Relaxed crystal structures

AlHfVO6 (P312), relaxed in r2SCAN:
{"group": "P312", "cell": {"a": 4.971, "c": 4.255}, "sites": [["Al", "1a", 0, 0, 0], ["Hf", "1d", "1/3", "2/3", 0.5], ["V", "1f", "2/3", "1/3", 0.5], ["O", "6l", 0.3423, 0.0273, 0.2536]]}

AlHfVO6 (P21/m), relaxed in r2SCAN:
{"group": "P2_1/m", "cell": {"a": 5.986, "b": 5.644, "c": 6.12, "beta": 106.51}, "sites": [["Al", "2a", 0, 0, 0], ["Hf", "2e", 0.4125, 0.25, 0.8667], ["V", "2e", 0.9262, 0.25, 0.4662], ["O", "2e", 0.0092, 0.25, 0.2126], ["O", "2e", 0.0147, 0.25, 0.7946], ["O", "4f", 0.2374, 0.0002, 0.5779], ["O", "4f", 0.3232, 0.5044, 0.0712]]}

AlVO4 (C2221), no spin, relaxed in r2SCAN:
{"group": "C222_1", "cell": {"a": 7.836, "b": 7.84, "c": 7.777}, "sites": [["Al", "4b", 0, 0.2216, 0.25], ["V", "4a", 0.2785, 0, 0], ["O", "8c", 0.1537, 0.0925, 0.1522], ["O", "8c", 0.4036, 0.1507, 0.9063]]}

AlHfVO6 (P21/m), relaxed in r2SCAN:
{"group": "P2_1/m", "cell": {"a": 5.03, "b": 5.826, "c": 7.373, "beta": 88.53}, "sites": [["Al", "2a", 0, 0, 0], ["Hf", "2e", 0.8555, 0.75, 0.3661], ["V", "2e", 0.5039, 0.25, 0.2302], ["O", "4f", 0.6918, 0.0146, 0.1679], ["O", "2e", 0.1888, 0.25, 0.1321], ["O", "2e", 0.1027, 0.75, 0.1352], ["O", "2e", 0.4804, 0.25, 0.4564], ["O", "2c", 0, 0, 0.5]]}

AlHfVO6 (C2), relaxed in r2SCAN:
{"group": "C2", "cell": {"a": 57.937, "b": 5.787, "c": 4.911, "beta": 94.23}, "sites": [["Hf", "2a", 0, 0.431, 0], ["Hf", "2b", 0, 0.9297, 0.5], ["Hf", "4c", 0.045, 0.7769, 0.0482], ["Hf", "4c", 0.0456, 0.2736, 0.5454], ["Hf", "4c", 0.0853, 0.7628, 0.6523], ["V", "4c", 0.1031, 0.2595, 0.3317], ["V", "4c", 0.1606, 0.7597, 0.366], ["V", "4c", 0.1823, 0.26, 0.7694], ["V", "4c", 0.2388, 0.7599, 0.7957], ["Al", "4c", 0.1325, 0.006, 0.8611], ["Al", "4c", 0.1323, 0.5138, 0.861], ["Al", "4c", 0.2107, 0.0101, 0.2829], ["Al", "4c", 0.2108, 0.5096, 0.2829], ["O", "4c", 0.016, 0.2185, 0.7365], ["O", "4c", 0.0146, 0.7137, 0.7856], ["O", "4c", 0.0295, 0.0012, 0.2971], ["O", "4c", 0.0306, 0.49, 0.2408], ["O", "4c", 0.0613, 0.9961, 0.7714], ["O", "4c", 0.0614, 0.5317, 0.7698], ["O", "4c", 0.0744, 0.7542, 0.2696], ["O", "4c", 0.0744, 0.2511, 0.2992], ["O", "4c", 0.1113, 0.0284, 0.5347], ["O", "4c", 0.1109, 0.4905, 0.5366], ["O", "4c", 0.1156, 0.2597, 0.0142], ["O", "4c", 0.1139, 0.7605, 0.9373], ["O", "4c", 0.1497, 0.7596, 0.6928], ["O", "4c", 0.1507, 0.9877, 0.1933], ["O", "4c", 0.1506, 0.532, 0.1933], ["O", "4c", 0.151, 0.2601, 0.7492], ["O", "4c", 0.1916, 0.7597, 0.3841], ["O", "4c", 0.1922, 0.036, 0.9482], ["O", "4c", 0.1922, 0.4839, 0.9483], ["O", "4c", 0.1941, 0.2599, 0.4417], ["O", "4c", 0.2272, 0.7599, 0.1245], ["O", "4c", 0.2291, 0.985, 0.6175], ["O", "4c", 0.2291, 0.5347, 0.6176], ["O", "4c", 0.2301, 0.2599, 0.1816]]}

AlHfVO6 (P21/c), relaxed in r2SCAN:
{"group": "P2_1/c", "cell": {"a": 4.907, "b": 13.658, "c": 5.355, "beta": 90.79}, "sites": [["Hf", "4e", 0.7857, -0.0034, 0.2266], ["V", "4e", 0.3298, 0.1674, 0.3338], ["Al", "4e", 0.7975, 0.1718, 0.6836], ["O", "4e", 0.426, 0.0829, 0.1175], ["O", "4e", 0.9173, 0.0835, 0.923], ["O", "4e", 0.016, 0.0923, 0.4551], ["O", "4e", 0.497, 0.0939, 0.6102], ["O", "4e", 0.1302, 0.2517, 0.1838], ["O", "4e", 0.6376, 0.2623, 0.8959]]}

AlHfVO6 (Pna21), no spin, relaxed in r2SCAN:
{"group": "Pna2_1", "cell": {"a": 4.894, "b": 5.256, "c": 13.738}, "sites": [["Hf", "4a", 0.7563, 0.9815, 0.992], ["V", "4a", 0.3294, 0.0649, 0.1719], ["Al", "4a", 0.1889, 0.078, 0.8338], ["O", "4a", 0.4306, 0.8433, 0.0859], ["O", "4a", 0.0409, 0.1732, 0.0884], ["O", "4a", 0.1519, 0.8905, 0.2562], ["O", "4a", 0.0775, 0.8349, 0.9189], ["O", "4a", 0.4805, 0.1863, 0.9073], ["O", "4a", 0.3515, 0.8857, 0.7378]]}

AlHfVO6 (Pna21), relaxed in r2SCAN:
{"group": "Pna2_1", "cell": {"a": 10.54, "b": 4.829, "c": 6.915}, "sites": [["Hf", "4a", 0.0437, 0.5473, 0.25], ["V", "4a", 0.152, 0.0552, -0.0032], ["Al", "4a", 0.1342, 0.0406, 0.5108], ["O", "4a", 0.9694, 0.2627, 0.049], ["O", "4a", 0.9764, 0.2396, 0.456], ["O", "4a", 0.2067, 0.3841, 0.074], ["O", "4a", 0.2125, 0.3866, 0.4324], ["O", "4a", 0.1432, 0.9248, 0.2499], ["O", "4a", 0.1136, 0.1917, 0.7538]]}

AlHfVO6 (Pnc2), relaxed in r2SCAN:
{"group": "Pnc2", "cell": {"a": 4.898, "b": 13.734, "c": 5.243}, "sites": [["Hf", "2b", 0.5, 0, 0.22], ["Hf", "2a", 0, 0, 0.7578], ["V", "4c", 0.0883, 0.1714, 0.3175], ["Al", "4c", 0.5684, 0.1671, 0.6727], ["O", "4c", 0.1791, 0.089, 0.0864], ["O", "4c", 0.6819, 0.0793, 0.9169], ["O", "4c", 0.7932, 0.0921, 0.4341], ["O", "4c", 0.2846, 0.0872, 0.57], ["O", "4c", 0.9008, 0.2582, 0.1645], ["O", "4c", 0.403, 0.2615, 0.8811]]}

AlHfVO6 (P21/c), relaxed in r2SCAN:
{"group": "P2_1/n", "cell": {"a": 5.199, "b": 4.918, "c": 13.707, "beta": 89.75}, "sites": [["Hf", "4e", 0.2247, 0.7624, 0.9985], ["V", "4e", 0.342, 0.3235, 0.1696], ["Al", "4e", 0.6747, 0.83, 0.1721], ["O", "4e", 0.0985, 0.4234, 0.0863], ["O", "4e", 0.9173, 0.9244, 0.0816], ["O", "4e", 0.4332, 0.0378, 0.0881], ["O", "4e", 0.5757, 0.5389, 0.0903], ["O", "4e", 0.1317, 0.1723, 0.2587], ["O", "4e", 0.8701, 0.6679, 0.2647]]}

AlHfVO6 (P2/c), relaxed in r2SCAN:
{"group": "P2/c", "cell": {"a": 13.756, "b": 5.311, "c": 4.888, "beta": 85.78}, "sites": [["V", "2e", 0, 0.17, 0.75], ["V", "2f", 0.5, 0.3099, 0.25], ["Al", "4g", 0.1582, 0.3348, 0.2197], ["Hf", "4g", 0.3143, 0.2259, 0.7517], ["O", "4g", 0.0706, 0.1271, 0.4146], ["O", "4g", 0.0868, 0.3684, 0.8839], ["O", "4g", 0.2385, 0.4407, 0.49], ["O", "4g", 0.2454, 0.0884, 0.0937], ["O", "4g", 0.4125, 0.1147, 0.4038], ["O", "4g", 0.4259, 0.3951, -0.04]]}

AlHfVO6 (Pc), relaxed in r2SCAN:
{"group": "Pc", "cell": {"a": 4.856, "b": 13.713, "c": 5.364, "beta": 90.69}, "sites": [["Hf", "2a", 0.786, 0.0888, 0.22], ["Hf", "2a", 0.2521, 0.0995, 0.7653], ["V", "2a", 0.3472, 0.263, 0.3249], ["Al", "2a", 0.8178, 0.2648, 0.6781], ["V", "2a", 0.3239, 0.422, 0.8331], ["Al", "2a", 0.8283, 0.423, 0.168], ["O", "2a", 0.0556, -0.0002, 0.0437], ["O", "2a", 0.5611, 0.0121, 0.9064], ["O", "2a", 0.4436, 0.1771, 0.111], ["O", "2a", 0.9401, 0.1762, 0.9135], ["O", "2a", 0.04, 0.1858, 0.4386], ["O", "2a", 0.5309, 0.1847, 0.5879], ["O", "2a", 0.1512, 0.3455, 0.1576], ["O", "2a", 0.6407, 0.3527, 0.9011], ["O", "2a", 0.1599, 0.3364, 0.6548], ["O", "2a", 0.6597, 0.3337, 0.3914], ["O", "2a", 0.4894, 0.5044, 0.6427], ["O", "2a", 1.0025, 0.5087, 0.4038]]}

AlHfVO6 (P21/c), relaxed in r2SCAN:
{"group": "P2_1/n", "cell": {"a": 10.253, "b": 8.399, "c": 4.846, "beta": 117.77}, "sites": [["Hf", "4e", 0.4921, 0.277, 0.2576], ["V", "4e", 0.2255, 0.4181, 0.4745], ["Al", "4e", 0.7532, 0.4151, 0.0024], ["O", "4e", 0.3614, 0.2516, 0.4643], ["O", "4e", 0.3579, 0.4296, 0.9306], ["O", "4e", 0.3676, 0.0773, -0.053], ["O", "4e", 0.6345, 0.2477, 0.0389], ["O", "4e", 0.6399, 0.4296, 0.5692], ["O", "4e", 0.6306, 0.0776, 0.5612]]}

AlHfVO6 (P21/c), relaxed in r2SCAN:
{"group": "P2_1/n", "cell": {"a": 4.83, "b": 10.532, "c": 6.917, "beta": 89.47}, "sites": [["Hf", "4e", 0.5474, 0.0437, 0.2486], ["V", "4e", 0.0531, 0.1522, 0.9969], ["Al", "4e", 0.044, 0.1342, 0.5105], ["O", "4e", 0.2504, 0.9693, 0.0464], ["O", "4e", 0.2507, 0.9764, 0.4529], ["O", "4e", 0.3813, 0.2077, 0.0741], ["O", "4e", 0.3903, 0.2108, 0.4323], ["O", "4e", 0.9242, 0.1435, 0.2507], ["O", "4e", 0.1923, 0.1135, 0.7537]]}

AlHfVO6 (Cm), relaxed in r2SCAN:
{"group": "Cm", "cell": {"a": 9.406, "b": 3.586, "c": 6.449, "beta": 117.24}, "sites": [["Hf", "2a", 0, 0, 0], ["V", "2a", 0.8648, 0, 0.4287], ["Al", "2a", 0.2165, 0, 0.6553], ["O", "2a", 1.025, 0, 0.3541], ["O", "2a", 0.0691, 0, 0.7577], ["O", "2a", 0.6959, 0, 0.1679], ["O", "2a", 0.3901, 0, 0.9528], ["O", "2a", 0.3466, 0, 0.4783], ["O", "2a", 0.7666, 0, 0.6542]]}

AlHfVO6 (Pna21), relaxed in r2SCAN+rVV10:
{"group": "Pna2_1", "cell": {"a": 10.504, "b": 4.818, "c": 6.904}, "sites": [["Hf", "4a", 0.0441, 0.5467, 0.25], ["V", "4a", 0.1517, 0.0555, -0.0034], ["Al", "4a", 0.1345, 0.0412, 0.5107], ["O", "4a", 0.9693, 0.2623, 0.0491], ["O", "4a", 0.9759, 0.2396, 0.4555], ["O", "4a", 0.2065, 0.3855, 0.074], ["O", "4a", 0.2121, 0.3873, 0.4318], ["O", "4a", 0.1436, 0.9255, 0.2498], ["O", "4a", 0.1138, 0.1928, 0.7535]]}

AlHfVO6 (P212121), relaxed in r2SCAN:
{"group": "P2_12_12_1", "cell": {"a": 10.553, "b": 6.911, "c": 4.849}, "sites": [["Hf", "4a", 0.0526, 0.2586, 0.7926], ["V", "4a", 0.1385, 0.9888, 0.2761], ["Al", "4a", 0.1521, 0.5129, 0.2931], ["O", "4a", 0.9746, 0.0535, 0.4955], ["O", "4a", 0.9629, 0.455, 0.5096], ["O", "4a", 0.2141, 0.0711, 0.6459], ["O", "4a", 0.1992, 0.4306, 0.6377], ["O", "4a", 0.143, 0.2508, 0.1791], ["O", "4a", 0.1102, 0.7581, 0.44]]}

AlHfVO6 (P21/c), relaxed in r2SCAN:
{"group": "P2_1/c", "cell": {"a": 7.224, "b": 6.411, "c": 10.219, "beta": 90.4}, "sites": [["Al", "4e", 0.214, 0.0375, 0.2496], ["Hf", "4e", 0.0404, 0.7485, 0.967], ["V", "4e", 0.3198, 0.5544, 0.1963], ["O", "4e", 0.0907, 0.5163, 0.6013], ["O", "4e", 0.0943, 0.074, 0.4], ["O", "4e", 0.1982, 0.1809, 0.6876], ["O", "4e", 0.2052, 0.7353, 0.2971], ["O", "4e", 0.3102, 0.6658, 0.0507], ["O", "4e", 0.4601, 0.0227, 0.2511]]}
